Relaxed structures from a DFT study of interstitial H in amorphous In-Ga-Zn oxide (In:Ga:Zn = 2:1:3)

They can include metastable forms and reference structures, such as a clean host or a free molecule. Learned potentials proposed many of the starting structures, and made any amorphous part.

A periodic cell (Ga12HIn24O90Zn36, charge +1), relaxed in HSE06:
163
Lattice="12.6884 0 0 0 12.6884 0 0 0 12.6884" pbc="T T T"
O 4.451 5.416 0.046
Ga 6.213 6.022 0.089
Zn 8.882 10.316 0.15
O 1.441 1.797 0.327
In 6.067 2.283 0.549
Ga 1.211 3.6 0.589
O 12.218 12.239 0.576
O 6.963 0.248 0.659
O 12.071 3.836 0.743
O 2.185 9.414 0.733
O 4.174 11.918 0.72
O 5.609 7.817 0.889
O 12.09 9.635 0.873
Zn 11.031 5.433 1.005
O 8.836 8.378 0.958
In 0.621 7.979 1.349
Zn 8.046 4.163 1.444
Zn 3.869 8.379 1.435
In 8.831 0.903 1.523
O 9.536 11.556 1.539
Ga 3.484 5.443 1.617
In 5.999 11.24 1.638
O 10.85 1.49 1.82
O 4.447 2.4 1.752
O 7.137 5.91 1.761
Ga 11.312 11.085 1.844
Zn 2.902 10.879 1.945
In 0.465 0.826 1.987
O 2.251 4.162 1.996
O 2.573 7.021 1.98
Zn 7.146 8.37 2.019
Zn 3.837 0.667 2.086
O 7.4 2.512 2.137
O 11.66 6.863 2.069
O 9.737 4.484 2.184
Zn 10.227 8.244 2.29
O 4.389 9.809 2.639
O 7.291 10.145 2.845
O 2.236 12.538 2.8
In 11.087 3.13 3.022
O 4.601 5.211 3.122
O 10.663 9.895 3.253
O 12.273 11.969 3.307
O 5.347 12.555 3.307
O 0.324 2.423 3.368
Ga 6.281 5.883 3.396
Zn 6.589 1.384 3.503
Zn 4.233 3.29 3.459
O 8.29 0.441 3.647
O 0.616 8.308 3.571
Zn 1.417 4.009 3.74
In 8.91 11.098 3.782
Zn 9.236 5.364 3.853
Zn 2.263 7.206 4.008
O 9.721 7.252 4.003
O 6.529 7.655 3.968
In 11.903 6.771 4.302
Zn 5 8.91 4.261
O 11.068 4.784 4.424
In 12.605 10.108 4.356
O 7.47 5.072 4.543
O 1.117 5.722 4.511
O 5.587 2.513 4.703
Zn 11.654 0.566 4.762
Zn 2.146 12.423 4.823
O 2.71 2.957 4.859
O 10.569 2.259 4.988
O 1.795 10.559 5.133
O 3.686 7.651 5.22
In 8.223 7.993 5.201
In 5.319 11.974 5.305
Zn 8.939 1.112 5.428
O 10.127 12.198 5.365
O 8.419 9.978 5.607
Zn 6.864 3.676 5.682
O 0.628 0.684 5.843
O 4.924 10.055 5.811
O 3.647 0.31 6.003
Ga 11.114 3.76 5.973
O 11.491 9.419 5.951
Ga 1.349 2.373 6.061
In 4.256 2.43 6.328
O 11.955 6.695 6.41
Zn 0.89 5.641 6.513
In 2.979 9.602 6.542
Zn 10.157 10.651 6.512
O 7.957 2.328 6.634
O 0.153 3.655 6.583
O 6.886 12.285 6.592
O 5.218 4.317 6.768
In 4.196 6.476 6.869
O 8.546 7.278 7.066
O 10.129 4.575 7.27
O 1.423 8.264 7.282
Zn 7.529 10.615 7.303
Ga 12.464 9.032 7.443
O 2.504 2.284 7.515
O 2.516 5.458 7.458
Zn 12.581 0.021 7.625
In 10.42 6.645 7.784
Zn 6.87 1.047 7.88
Zn 8.749 3.493 8.005
O 0.112 10.787 7.972
O 11.166 1.274 8.111
O 3.854 8.278 8.1
O 5.037 1.579 8.158
O 9.364 11.176 8.207
In 3.221 0.349 8.321
O 5.724 6.349 8.327
O 3.238 10.948 8.285
Ga 5.642 4.54 8.586
Zn 9.618 0.393 8.704
Zn 2.366 3.939 8.66
O 6.853 9.409 8.677
In 7.373 7.406 8.814
O 11.448 8.239 8.768
Ga 2.238 7.806 8.907
O 1.204 0.154 9.111
O 7.196 3.838 9.136
In 4.887 9.952 9.172
In 11.797 2.858 9.373
O 7.974 0.893 9.507
O 9.155 6.68 9.646
Ga 1.044 11.008 9.601
O 4.202 4.097 9.69
O 1.09 3.097 9.819
O 9.769 3.316 9.772
O 11.961 5.133 9.862
Zn 9.646 10.436 9.889
Zn 4.779 2.234 10.04
O 2.142 6.393 10.044
O 1.386 9.091 10.019
Zn 10.114 5.127 10.296
O 5.411 11.688 10.274
O 3.354 1.036 10.46
O 12.118 10.844 10.718
In 7.989 2.763 10.802
In 11.968 8.717 10.75
In 1.346 1.336 10.933
Ga 0.613 5.769 10.935
O 4.351 8.917 10.889
O 11.857 1.46 11.096
Zn 3.431 5.261 11.088
O 9.926 9.107 11.199
In 7.135 12.331 11.237
O 6.158 1.775 11.277
O 6.887 7.125 11.326
O 2.053 11.367 11.281
O 9.239 11.761 11.309
Zn 2.689 9.446 11.519
Zn 3.933 12.147 11.494
Zn 11.09 12.399 11.548
In 8.872 7.47 11.741
Zn 5.938 8.855 11.91
O 1.738 4.806 12.031
O 12.638 7.188 11.989
O 9.666 5.556 12.2
H 8.843 5.025 12.319
O 7.14 4.285 12.356
O 9.098 2.141 12.456
O 6.937 10.392 12.463
Zn 0.611 10.831 12.507
Zn 11.012 2.356 12.647

A periodic cell (Ga12HIn24O90Zn36, charge -1), relaxed in r2SCAN:
163
Lattice="12.6884 0 0 0 12.6884 0 0 0 12.6884" pbc="T T T"
O 4.395 5.504 0.017
Ga 6.218 5.965 0.095
H 4.178 9.619 0.133
Zn 8.857 10.29 0.126
O 1.433 1.819 0.294
In 6.051 2.359 0.555
Ga 1.222 3.637 0.56
O 12.182 12.2 0.563
O 6.973 0.269 0.657
O 12.083 3.829 0.719
O 4.132 12.063 0.74
O 11.743 9.507 0.821
O 1.815 9.679 0.818
Zn 8.353 4.13 0.956
Zn 11.069 5.459 1
O 5.72 7.717 0.984
O 8.82 8.418 1.027
In 0.563 8.045 1.357
Zn 3.972 8.515 1.367
In 8.828 0.936 1.539
O 9.472 11.557 1.542
Ga 3.489 5.57 1.616
In 5.944 11.282 1.61
O 4.396 2.502 1.738
O 7.234 5.726 1.693
O 10.883 1.483 1.772
Ga 11.248 11.059 1.817
O 2.63 7.194 1.938
Zn 2.864 10.928 1.944
In 0.439 0.832 1.958
O 2.205 4.316 1.961
Zn 3.804 0.771 2.112
O 7.461 2.59 2.099
O 11.711 6.826 2.127
Zn 7.17 8.441 2.075
O 9.777 4.427 2.191
Zn 10.302 8.271 2.25
O 4.349 9.891 2.717
O 2.225 12.604 2.822
O 7.188 10.212 2.913
In 11.129 3.125 3.01
O 4.623 5.28 3.106
Ga 6.366 5.871 3.297
O 10.644 9.914 3.302
O 12.247 11.982 3.286
O 5.353 12.663 3.274
O 0.378 2.458 3.353
Zn 6.639 1.471 3.459
Zn 4.272 3.365 3.454
O 0.591 8.341 3.605
O 8.3 0.454 3.676
Zn 1.442 4.059 3.731
Zn 9.232 5.347 3.751
In 8.877 11.076 3.811
O 9.747 7.237 3.986
Zn 2.262 7.286 3.966
O 6.582 7.645 3.951
Zn 5.078 8.929 4.251
In 11.884 6.784 4.371
In 12.587 10.144 4.383
O 11.057 4.779 4.468
O 1.145 5.772 4.511
O 7.508 5.175 4.6
O 5.634 2.579 4.678
Zn 11.649 0.512 4.785
O 2.748 2.971 4.821
Zn 2.182 12.444 4.813
O 10.599 2.206 4.973
O 1.804 10.586 5.126
O 3.692 7.709 5.178
In 5.365 11.979 5.233
In 8.266 7.825 5.301
O 10.119 12.149 5.408
Zn 8.942 1.083 5.459
O 8.426 9.868 5.626
Zn 6.917 3.721 5.671
O 0.645 0.666 5.836
O 4.999 10.066 5.837
O 3.692 0.313 5.981
Ga 1.392 2.358 6.024
Ga 11.16 3.702 5.955
O 11.512 9.371 5.985
In 4.298 2.447 6.311
Zn 0.937 5.676 6.525
O 11.972 6.651 6.508
In 2.994 9.591 6.501
Zn 10.149 10.572 6.536
O 6.951 12.293 6.539
O 7.979 2.349 6.624
O 0.205 3.634 6.565
O 5.265 4.339 6.741
In 4.233 6.487 6.811
O 8.668 7.138 7.177
Zn 7.505 10.581 7.248
O 2.601 5.349 7.321
O 1.452 8.25 7.341
O 10.346 4.358 7.447
O 2.538 2.272 7.494
Ga 12.474 8.988 7.5
Zn 12.585 12.665 7.628
Zn 6.9 1.038 7.856
O 11.148 1.227 8.048
Zn 8.756 3.488 8.029
O 3.902 8.284 8.007
O 0.152 10.757 7.993
O 5.075 1.579 8.148
In 10.564 6.484 8.051
O 9.338 11.155 8.199
In 3.247 0.344 8.314
O 5.762 6.382 8.308
O 3.232 10.931 8.278
Zn 2.366 3.952 8.628
Ga 5.642 4.579 8.568
Zn 9.628 0.356 8.721
O 6.967 9.412 8.72
In 7.448 7.356 8.926
O 11.463 8.259 8.861
Ga 2.342 7.901 8.988
O 1.213 0.151 9.091
O 7.18 3.826 9.098
In 4.936 9.923 9.131
In 11.723 2.954 9.167
O 7.974 0.883 9.49
Ga 1.138 10.981 9.606
O 1.003 3.147 9.709
O 4.197 4.117 9.663
O 9.742 3.283 9.829
O 11.861 5.255 9.786
O 9.19 6.545 9.759
O 2.13 6.341 9.917
Zn 9.373 10.32 9.853
Zn 4.796 2.269 10.025
O 1.46 9.103 10.121
O 5.36 11.677 10.254
O 3.329 1.117 10.435
Zn 10.102 5.001 10.624
O 4.334 8.684 10.67
In 7.922 2.761 10.791
O 12.198 10.868 10.761
In 1.289 1.399 10.866
Ga 0.586 5.808 10.857
In 11.902 8.782 10.866
O 11.809 1.457 11.034
Zn 3.42 5.306 11.057
O 9.789 9.078 11.19
O 2.148 11.384 11.248
In 7.092 12.312 11.242
O 6.12 1.688 11.269
O 6.88 7.102 11.324
O 9.214 11.745 11.276
Zn 3.926 12.243 11.502
Zn 11.077 12.373 11.476
Zn 2.863 9.516 11.631
O 1.701 4.773 11.913
In 8.88 7.347 11.88
Zn 5.824 8.786 11.925
O 12.664 7.191 11.987
O 6.873 4.166 12.251
O 9.663 5.52 12.386
O 9.077 2.321 12.513
O 6.882 10.361 12.451
Zn 0.636 10.873 12.495
Zn 11.027 2.369 12.588

A periodic cell (Ga12HIn24O90Zn36, charge -1), relaxed in HSE06:
163
Lattice="12.6884 0 0 0 12.6884 0 0 0 12.6884" pbc="T T T"
O 4.407 5.505 0.014
Ga 6.228 5.966 0.084
H 4.183 9.628 0.14
Zn 8.848 10.299 0.154
O 1.441 1.814 0.31
In 6.062 2.36 0.547
Ga 1.232 3.631 0.567
O 12.197 12.203 0.596
O 6.978 0.265 0.661
O 12.1 3.832 0.734
O 4.153 12.048 0.749
O 1.821 9.651 0.814
Zn 8.352 4.131 0.95
O 11.759 9.527 0.905
Zn 11.058 5.458 0.977
O 5.729 7.71 0.973
O 8.839 8.422 1.006
In 0.568 8.041 1.361
Zn 3.984 8.496 1.37
In 8.822 0.947 1.539
O 9.487 11.582 1.546
Ga 3.497 5.563 1.607
In 5.956 11.276 1.615
O 7.242 5.733 1.677
O 10.869 1.484 1.794
O 4.435 2.467 1.754
O 2.631 7.178 1.936
Zn 2.885 10.911 1.931
Ga 11.251 11.086 1.862
In 0.459 0.827 1.974
O 2.237 4.291 1.959
Zn 7.183 8.439 2.05
Zn 3.826 0.742 2.129
O 7.462 2.582 2.083
O 11.718 6.829 2.104
O 9.786 4.423 2.172
Zn 10.33 8.309 2.234
O 4.359 9.871 2.714
O 2.23 12.585 2.821
O 7.222 10.214 2.88
In 11.129 3.129 3.009
O 4.638 5.278 3.086
O 0.369 2.45 3.34
Ga 6.377 5.867 3.28
O 10.623 9.944 3.335
O 12.261 11.983 3.312
O 5.366 12.632 3.295
Zn 6.619 1.467 3.442
Zn 4.274 3.372 3.451
O 0.584 8.339 3.602
O 8.295 0.469 3.67
Zn 1.446 4.048 3.72
Zn 9.236 5.354 3.735
In 8.866 11.109 3.81
O 6.594 7.642 3.931
O 9.754 7.245 3.966
Zn 2.262 7.275 3.965
In 11.892 6.768 4.331
Zn 5.064 8.9 4.252
O 11.07 4.782 4.431
In 12.585 10.132 4.386
O 1.143 5.764 4.495
O 7.506 5.143 4.562
O 5.616 2.565 4.68
Zn 11.646 0.534 4.79
O 2.734 2.971 4.831
Zn 2.159 12.431 4.82
O 10.602 2.238 4.976
O 3.692 7.677 5.192
In 8.275 7.887 5.239
O 1.783 10.577 5.158
In 5.341 11.974 5.255
Zn 8.948 1.126 5.435
O 10.109 12.187 5.412
O 8.418 9.909 5.606
Zn 6.893 3.72 5.663
O 4.974 10.058 5.807
O 0.635 0.679 5.851
O 3.677 0.317 5.971
Ga 1.377 2.369 6.033
Ga 11.142 3.747 5.953
O 11.519 9.416 6.002
In 4.283 2.433 6.305
O 0.188 3.652 6.541
Zn 0.92 5.662 6.506
O 11.964 6.67 6.457
In 3.004 9.59 6.508
Zn 10.138 10.605 6.521
O 7.965 2.347 6.622
O 6.898 12.278 6.57
O 5.24 4.319 6.746
In 4.204 6.478 6.837
O 8.621 7.232 7.123
O 10.215 4.485 7.326
O 1.457 8.279 7.347
Zn 7.508 10.583 7.254
O 2.572 5.362 7.355
O 2.528 2.263 7.49
Ga 12.486 9.015 7.497
Zn 12.602 12.687 7.649
Zn 6.89 1.045 7.859
In 10.49 6.545 7.929
Zn 8.757 3.495 8.019
O 3.895 8.275 8.016
O 0.12 10.772 8.041
O 11.164 1.236 8.116
O 5.056 1.574 8.142
O 3.296 10.947 8.241
O 9.334 11.149 8.207
In 3.246 0.342 8.317
O 5.765 6.359 8.286
Zn 2.367 3.927 8.637
Ga 5.638 4.56 8.563
Zn 9.62 0.347 8.717
O 6.935 9.404 8.705
O 11.479 8.221 8.822
In 7.424 7.37 8.884
Ga 2.335 7.906 8.991
O 1.23 0.137 9.117
O 7.169 3.802 9.099
In 4.934 9.931 9.137
In 11.746 2.876 9.335
O 7.975 0.884 9.497
O 1.044 3.081 9.747
O 4.201 4.106 9.667
O 9.176 6.574 9.681
Ga 1.09 10.989 9.654
O 9.744 3.299 9.799
O 11.904 5.167 9.837
O 2.131 6.365 9.946
Zn 9.398 10.334 9.874
Zn 4.805 2.252 10.027
O 1.447 9.115 10.111
O 5.386 11.657 10.283
O 3.353 1.085 10.439
Zn 10.1 5.054 10.55
O 4.327 8.708 10.668
In 7.935 2.76 10.784
In 11.909 8.741 10.804
O 12.174 10.834 10.8
In 1.334 1.354 10.908
Ga 0.597 5.8 10.879
O 11.833 1.437 11.087
Zn 3.425 5.303 11.056
O 9.825 9.05 11.166
O 6.138 1.691 11.276
O 6.89 7.103 11.32
O 2.118 11.393 11.278
O 9.21 11.738 11.291
In 7.098 12.317 11.259
Zn 3.936 12.21 11.509
Zn 11.077 12.355 11.534
Zn 2.848 9.515 11.632
O 1.715 4.776 11.934
In 8.877 7.36 11.86
Zn 5.818 8.791 11.926
O 12.674 7.209 11.976
O 6.881 4.16 12.249
O 9.678 5.548 12.335
O 9.085 2.31 12.498
O 6.885 10.362 12.463
Zn 0.6 10.827 12.531
Zn 11.032 2.371 12.633

A periodic cell (Ga12HIn24O90Zn36, charge -1), relaxed in r2SCAN:
163
Lattice="12.6884 0 0 0 12.6884 0 0 0 12.6884" pbc="T T T"
O 4.379 5.753 0.045
Ga 6.243 5.833 0.054
O 1.434 1.857 0.315
In 6.026 2.092 0.602
Ga 1.167 3.663 0.561
O 12.28 12.237 0.589
O 6.927 12.687 0.589
O 12.027 3.868 0.691
O 2.166 9.53 0.754
Zn 8.425 3.896 0.938
O 5.606 9.146 0.885
O 12.047 9.636 0.874
O 4.026 11.994 0.921
O 8.863 8.518 0.958
Zn 10.999 5.465 1.054
O 9.551 11.49 1.331
In 0.609 8.015 1.353
In 8.805 0.767 1.46
Ga 3.463 5.564 1.648
Zn 3.895 8.625 1.557
O 4.364 2.457 1.723
O 6.781 6.479 1.735
O 10.831 1.484 1.756
Ga 11.284 11.091 1.825
In 5.837 11.179 1.767
Zn 7.174 8.464 1.943
In 0.411 0.887 1.989
O 2.177 4.32 1.953
O 2.657 7.195 2.021
O 7.454 2.426 2.073
O 11.654 6.876 2.124
Zn 2.746 10.956 2.116
O 9.668 4.45 2.226
Zn 3.769 0.76 2.252
Zn 10.199 8.264 2.306
O 2.153 12.65 2.929
O 4.143 9.934 3.029
O 7.193 10.126 3.01
In 10.989 3.077 3.063
O 4.568 5.237 3.136
O 10.598 9.927 3.273
O 12.2 11.998 3.319
O 5.356 12.651 3.324
O 0.289 2.506 3.35
Ga 6.226 5.986 3.435
Zn 4.302 3.314 3.451
O 8.391 0.365 3.607
Zn 6.734 1.392 3.559
O 0.561 8.357 3.602
Zn 1.422 4.042 3.729
Zn 9.175 5.366 3.831
Zn 2.215 7.323 4.032
O 9.682 7.255 4.018
In 8.848 11.011 3.954
O 7.415 5.012 4.424
In 11.846 6.76 4.361
O 6.436 7.59 4.372
Zn 5.053 8.955 4.439
In 12.504 10.141 4.406
O 10.966 4.757 4.499
O 1.111 5.769 4.473
O 5.625 2.51 4.678
Zn 11.582 0.487 4.841
O 2.735 2.926 4.794
Zn 2.104 12.439 4.903
O 10.53 2.162 5.012
O 1.716 10.586 5.172
O 3.612 7.745 5.261
In 5.336 11.976 5.283
In 8.268 7.859 5.43
O 10.108 12.085 5.486
Zn 8.827 0.956 5.577
Zn 6.919 3.677 5.674
O 8.373 9.873 5.772
O 0.585 0.668 5.887
O 3.658 0.292 6.037
Ga 1.38 2.339 6.018
Ga 11.132 3.652 5.975
O 11.432 9.357 6.001
O 4.966 10.114 6.049
O 7.113 12.466 6.228
In 4.286 2.443 6.308
O 0.216 3.649 6.467
Zn 0.932 5.636 6.481
O 11.961 6.6 6.478
O 7.966 2.397 6.649
In 2.915 9.628 6.556
O 5.254 4.327 6.733
Zn 10.115 10.567 6.704
In 4.223 6.497 6.829
O 8.727 6.775 7.101
O 2.579 5.377 7.343
O 1.422 8.234 7.303
Zn 7.449 10.772 7.377
O 2.522 2.295 7.49
Ga 12.448 8.988 7.479
O 10.447 4.205 7.57
Zn 12.498 12.647 7.701
Zn 6.795 0.808 7.896
O 0.158 10.742 7.993
Zn 8.762 3.363 8.101
In 10.65 6.362 8.094
O 3.876 8.299 8.051
O 11.049 1.117 8.202
O 5.044 1.63 8.173
In 3.223 0.361 8.315
O 9.256 11.056 8.324
O 5.642 6.33 8.389
O 3.128 10.939 8.402
Zn 2.325 3.969 8.63
Ga 5.6 4.504 8.567
O 7.113 9.062 8.689
In 7.5 7.038 8.809
O 11.53 8.159 8.826
O 6.246 11.619 8.82
Ga 2.282 7.873 8.941
In 5.053 9.902 8.943
O 1.207 0.181 9.104
Zn 9.679 0.122 9.172
In 11.679 2.883 9.204
O 7.226 4.035 9.192
O 7.957 1.051 9.444
Ga 1.23 10.997 9.572
O 0.978 3.16 9.706
O 4.162 4.107 9.708
O 11.866 5.29 9.839
O 9.231 6.534 9.804
Zn 8.669 9.954 9.799
O 9.742 3.305 9.931
O 2.137 6.36 9.942
Zn 4.752 2.272 10.06
O 1.481 9.101 10.085
O 3.342 1.075 10.492
Zn 10.138 5.002 10.713
O 4.436 9.007 10.723
In 7.903 2.764 10.789
In 11.933 8.835 10.764
O 12.322 10.885 10.778
In 1.297 1.428 10.884
Ga 0.585 5.856 10.893
In 7.056 12.302 10.921
O 11.853 1.51 11.069
Zn 3.416 5.328 11.083
O 9.885 9.092 11.128
H 5.235 11.677 11.13
O 9.369 12.061 11.068
O 6.114 1.696 11.269
O 2.156 11.406 11.305
O 7.437 10.226 11.395
O 6.868 7.064 11.5
Zn 2.854 9.541 11.543
Zn 11.218 12.365 11.479
Zn 6.057 8.902 11.703
Zn 3.856 12.282 11.699
O 1.705 4.814 11.944
In 8.925 7.396 11.858
O 0.003 7.268 11.992
O 9.581 5.527 12.444
O 9.035 2.292 12.523
O 6.839 4.104 12.483
Zn 9.062 10.389 12.522
Zn 0.706 10.842 12.543
Zn 11.005 2.354 12.597

A periodic cell (Ga12HIn24O90Zn36, charge -1), relaxed in HSE06:
163
Lattice="12.6884 0 0 0 12.6884 0 0 0 12.6884" pbc="T T T"
O 4.379 5.746 0.054
Ga 6.241 5.833 0.073
O 1.423 1.867 0.305
O 6.929 0 0.595
In 6.04 2.105 0.603
Ga 1.162 3.67 0.555
O 12.3 12.238 0.61
O 12.029 3.872 0.681
O 2.162 9.523 0.756
Zn 8.434 3.879 0.933
O 8.878 8.508 0.942
O 5.605 9.158 0.89
O 12.05 9.64 0.926
O 4.043 11.979 0.93
Zn 10.995 5.465 1.045
O 9.576 11.507 1.305
In 0.611 8.021 1.359
In 8.804 0.76 1.463
Zn 3.894 8.627 1.56
O 4.397 2.43 1.746
Ga 3.465 5.567 1.654
O 6.772 6.485 1.748
O 10.818 1.483 1.762
Ga 11.29 11.108 1.844
In 5.849 11.174 1.769
O 2.187 4.316 1.937
Zn 7.186 8.468 1.918
In 0.426 0.888 1.987
O 2.654 7.191 2.02
O 7.462 2.406 2.07
O 11.669 6.874 2.114
Zn 2.765 10.949 2.125
O 9.679 4.438 2.217
Zn 3.79 0.736 2.263
Zn 10.228 8.286 2.289
O 2.154 12.646 2.924
O 4.137 9.908 3.039
O 7.222 10.134 2.979
In 10.988 3.069 3.063
O 4.574 5.239 3.135
O 0.284 2.508 3.317
O 10.584 9.948 3.285
O 12.214 11.991 3.333
O 5.362 12.617 3.343
Ga 6.228 5.995 3.445
Zn 6.721 1.374 3.546
Zn 4.316 3.32 3.457
O 8.387 0.357 3.607
O 0.549 8.351 3.608
Zn 1.433 4.03 3.713
Zn 9.174 5.363 3.814
Zn 2.211 7.321 4.034
O 9.693 7.252 3.995
In 8.842 11.019 3.958
In 11.849 6.739 4.343
O 7.414 5.009 4.418
O 6.445 7.593 4.381
In 12.503 10.129 4.404
O 10.962 4.751 4.487
O 1.109 5.761 4.455
Zn 5.04 8.939 4.461
O 5.619 2.49 4.686
Zn 11.578 0.488 4.839
O 2.734 2.92 4.798
Zn 2.087 12.427 4.902
O 10.543 2.171 5.004
O 1.702 10.577 5.192
O 3.608 7.724 5.279
In 5.321 11.981 5.304
In 8.289 7.873 5.388
O 10.097 12.098 5.484
Zn 8.823 0.962 5.578
Zn 6.901 3.674 5.668
O 8.369 9.873 5.753
O 0.582 0.675 5.892
O 3.646 0.292 6.035
Ga 1.385 2.336 6.019
Ga 11.134 3.66 5.969
O 11.449 9.388 6.014
O 4.944 10.122 6.042
O 7.087 12.463 6.243
In 4.282 2.427 6.311
O 0.221 3.649 6.432
Zn 0.93 5.618 6.456
O 11.96 6.594 6.454
O 7.979 2.409 6.633
In 2.915 9.64 6.57
O 5.235 4.299 6.742
Zn 10.101 10.575 6.687
In 4.201 6.503 6.854
O 8.758 6.814 7.062
O 1.427 8.262 7.312
O 2.563 5.396 7.364
Zn 7.444 10.764 7.38
O 2.523 2.29 7.488
Ga 12.459 9.019 7.488
O 10.454 4.21 7.565
Zn 12.515 12.665 7.713
Zn 6.77 0.776 7.927
O 0.149 10.758 8.029
Zn 8.761 3.369 8.092
In 10.664 6.371 8.072
O 3.876 8.301 8.065
O 11.049 1.111 8.222
O 5.021 1.608 8.177
In 3.215 0.362 8.327
O 5.683 6.32 8.333
O 9.246 11.046 8.314
O 3.142 10.95 8.394
Zn 2.324 3.959 8.627
Ga 5.603 4.502 8.562
In 7.519 7.072 8.732
O 7.098 9.07 8.686
O 11.541 8.158 8.813
O 6.243 11.606 8.837
Ga 2.278 7.885 8.944
In 5.044 9.912 8.956
O 1.216 0.181 9.123
Zn 9.665 0.106 9.17
In 11.655 2.86 9.224
O 7.208 3.987 9.191
O 7.944 1.031 9.467
Ga 1.217 11.004 9.6
O 0.948 3.15 9.681
O 4.167 4.115 9.704
O 11.868 5.324 9.838
O 9.207 6.541 9.762
Zn 8.669 9.973 9.81
O 9.736 3.313 9.929
O 2.141 6.386 9.959
Zn 4.749 2.271 10.066
O 1.478 9.11 10.081
O 3.326 1.091 10.503
Zn 10.132 5.027 10.68
In 11.925 8.826 10.745
O 4.442 9.032 10.728
In 7.907 2.746 10.784
O 12.321 10.863 10.809
In 1.289 1.451 10.881
Ga 0.585 5.878 10.892
In 7.056 12.299 10.945
O 11.852 1.501 11.08
Zn 3.41 5.33 11.088
O 9.885 9.068 11.114
H 5.24 11.696 11.13
O 9.379 12.042 11.056
O 6.114 1.711 11.284
O 2.156 11.399 11.312
O 7.439 10.233 11.4
O 6.865 7.069 11.537
Zn 2.844 9.537 11.537
Zn 11.22 12.355 11.502
Zn 6.058 8.905 11.71
Zn 3.843 12.297 11.711
In 8.911 7.392 11.84
O 1.69 4.806 11.924
O 0.018 7.297 11.988
O 9.596 5.548 12.42
O 9.03 2.281 12.514
O 6.84 4.11 12.504
Zn 9.069 10.369 12.526
Zn 11.005 2.352 12.61
Zn 0.703 10.828 12.559

A periodic cell (Ga12HIn24O90Zn36, charge -1), relaxed in r2SCAN:
163
Lattice="12.6884 0 0 0 12.6884 0 0 0 12.6884" pbc="T T T"
O 4.375 5.43 0.077
Zn 8.889 10.277 0.073
Ga 6.162 5.954 0.201
O 1.454 1.812 0.297
Ga 1.171 3.625 0.506
O 12.184 12.248 0.548
O 6.941 0.26 0.627
In 6.066 2.33 0.587
O 12.031 3.816 0.6
O 2.2 9.466 0.692
O 4.124 12.009 0.73
O 12.098 9.659 0.849
O 5.593 7.8 0.864
Zn 11.076 5.423 1.073
O 8.771 8.412 1.051
Zn 8.267 4.259 1.182
In 0.604 8.004 1.356
Zn 3.875 8.427 1.383
In 8.824 0.886 1.53
O 9.495 11.523 1.464
Ga 3.421 5.483 1.647
O 4.383 2.501 1.717
In 5.928 11.312 1.666
O 10.844 1.514 1.769
O 7.159 5.866 1.81
Ga 11.274 11.078 1.811
Zn 2.852 10.932 1.909
Zn 3.752 0.774 2.049
In 0.4 0.857 1.956
O 2.136 4.238 1.957
O 2.559 7.091 2.001
Zn 7.072 8.421 2.046
O 7.498 2.589 2.113
O 11.65 6.87 2.139
O 9.766 4.452 2.289
Zn 10.16 8.2 2.364
O 4.358 9.871 2.606
O 2.194 12.581 2.786
O 7.188 10.202 2.892
In 11.039 3.067 3.108
O 4.575 5.241 3.137
O 5.331 0.043 3.233
O 10.625 9.893 3.249
O 12.21 11.988 3.302
O 0.318 2.45 3.372
Ga 6.273 5.907 3.415
Zn 6.682 1.486 3.494
Zn 4.259 3.313 3.459
O 8.32 0.415 3.629
O 0.585 8.335 3.61
Zn 1.392 4.041 3.733
In 8.858 11.029 3.842
Zn 9.216 5.343 3.888
Zn 2.234 7.277 4.034
O 6.514 7.687 3.982
O 9.708 7.239 4.091
Zn 5.004 8.965 4.228
In 11.868 6.774 4.397
In 12.548 10.131 4.393
O 11.021 4.752 4.549
O 1.11 5.75 4.521
O 5.649 2.59 4.692
O 7.463 5.236 4.675
Zn 11.591 0.46 4.835
O 2.737 2.964 4.802
Zn 2.136 12.426 4.788
O 10.544 2.153 5.035
O 1.77 10.581 5.132
O 3.689 7.715 5.187
In 5.33 12.086 5.203
In 8.178 7.812 5.391
O 10.075 12.077 5.444
Zn 8.838 0.987 5.508
Zn 6.914 3.749 5.726
O 8.298 9.865 5.675
O 4.891 10.177 5.718
O 0.622 0.656 5.827
O 3.637 0.353 5.966
Ga 1.387 2.335 6.004
Ga 11.142 3.638 6.02
O 11.448 9.372 5.985
In 4.285 2.491 6.312
O 7.055 12.508 6.3
O 0.218 3.619 6.537
Zn 0.925 5.632 6.535
O 11.993 6.669 6.524
O 8.013 2.44 6.644
In 2.991 9.692 6.58
Zn 10.026 10.493 6.61
O 5.256 4.355 6.766
In 4.196 6.553 6.864
O 8.665 7.078 7.238
Zn 7.247 10.725 7.205
O 1.471 8.283 7.327
O 2.581 5.372 7.379
O 2.529 2.303 7.486
O 10.408 4.315 7.534
Ga 12.469 8.986 7.467
Zn 12.543 12.649 7.616
Zn 6.923 1.105 7.783
O 0.163 10.76 7.949
O 3.939 8.358 8.037
O 11.108 1.194 8.06
O 5.086 1.573 8.123
Zn 8.806 3.442 8.126
In 10.616 6.451 8.087
O 9.129 11.072 8.22
In 3.2 0.373 8.264
O 5.714 6.418 8.361
O 3.175 10.981 8.4
Ga 5.625 4.607 8.581
Zn 9.622 0.204 8.7
Zn 2.325 3.947 8.653
O 11.467 8.268 8.834
In 7.511 7.138 9.033
Ga 2.373 7.955 8.968
O 1.185 0.188 9.064
O 7.261 4.094 9.148
In 5.293 10.077 9.059
In 11.737 2.856 9.247
O 8.056 1.107 9.366
Ga 1.197 11.011 9.539
O 4.193 4.11 9.671
O 1.026 3.094 9.766
O 11.993 5.322 9.778
O 9.328 6.515 9.839
O 7.239 9.049 9.817
O 9.816 3.375 9.948
Zn 8.906 10.099 9.882
Zn 4.788 2.262 9.99
O 2.235 6.446 9.997
O 1.455 9.145 10.076
O 3.383 1.054 10.405
O 5.687 11.629 10.647
Zn 10.342 5.063 10.739
O 4.42 9.029 10.728
O 12.252 10.903 10.731
In 11.9 8.841 10.8
In 1.321 1.305 10.9
In 7.955 3.098 10.883
Ga 0.66 5.912 10.881
O 11.824 1.418 11.028
Zn 3.443 5.276 11.08
In 7.366 0.092 11.153
O 6.183 1.904 11.228
O 9.189 11.71 11.173
O 9.854 9.091 11.306
O 2.124 11.48 11.287
O 6.94 6.822 11.42
Zn 11.065 12.328 11.398
Zn 2.829 9.575 11.503
Zn 4.011 12.211 11.484
Zn 6.015 8.568 11.655
H 6.356 10.751 11.825
O 1.717 4.829 11.946
In 8.93 7.324 11.903
O 12.683 7.272 11.99
O 9.023 2.001 12.356
O 6.913 4.176 12.448
O 9.656 5.475 12.463
Zn 0.661 10.888 12.491
Zn 10.954 2.323 12.554
O 6.806 10.225 12.566
